Relaxed point defects in Cd2CuGaTe4 (I-4)

Each is one defect in a periodic cell, named by the atoms that it adds and removes. Nearby atoms may have rearranged, and its site needn't be the most stable one. Unless it was free, the lattice is the bulk crystal's, which may come from another functional.

One Te vacancy (Cd16Cu8Ga8Te31), relaxed in r2SCAN:
63
Lattice="-12.6414 0 0 0 -12.6414 0 18.9621 18.9621 12.4307" pbc="T T T"
Ga -3.159 -9.46 0.034
Ga -9.486 -3.2 0.042
Ga -9.994 -9.518 0.459
Te -1.674 -7.963 1.62
Te -8.144 -7.873 1.605
Te -4.55 -4.824 1.584
Te 1.766 -4.805 1.593
Te -8.057 -1.559 1.563
Te -1.846 -1.603 1.639
Te -4.546 1.56 1.59
Cd 0.639 3.03 2.435
Cu -3.109 -6.37 3.088
Cd -0.003 -3.217 3.082
Cd -6.265 -3.145 3.121
Cd -6.335 3.197 3.057
Cu 3.202 -6.302 3.162
Cu -3.087 0.116 3.166
Cu 3.478 -0.403 3.487
Te -1.32 1.521 4.388
Te 1.595 4.888 4.549
Te -1.61 -4.948 4.628
Te -4.666 -1.336 4.621
Te -4.711 4.923 4.606
Te 4.738 -4.881 4.658
Te 1.55 -1.458 4.666
Te 4.743 1.424 4.655
Cd -3.033 3.119 6.056
Cd 9.492 -3.147 6.222
Ga 6.354 0.013 6.229
Ga -0.027 0.058 6.177
Cd 3.127 3.196 6.22
Ga 0.004 6.268 6.179
Ga 6.349 6.337 6.207
Cd 3.135 9.452 6.295
Te 7.778 1.644 7.745
Te 1.38 1.609 7.809
Te 4.936 4.744 7.795
Te 11.233 4.715 7.793
Te 1.288 7.916 7.849
Te 7.724 7.934 7.812
Te 4.939 11.059 7.809
Te 11.246 11.08 7.8
Cu 6.355 3.173 9.283
Cu 12.636 3.182 9.317
Cd 3.134 6.34 9.294
Cd 9.569 6.415 9.344
Cu 6.362 9.526 9.32
Cd 3.14 12.635 9.326
Cd 9.467 12.653 9.346
Cu 12.496 9.462 9.429
Te 7.954 4.54 10.805
Te 14.166 4.588 10.848
Te 4.766 8.131 10.82
Te 14.189 10.84 10.842
Te 11.087 14.429 10.848
Te 4.736 14.46 10.805
Te 7.865 10.91 10.867
Te 10.837 8.223 11.071
Cd 5.965 5.97 12.098
Cd 12.59 6.436 12.365
Cd 12.591 12.595 12.429
Cd 6.253 12.657 12.378
Ga 15.735 15.779 12.42
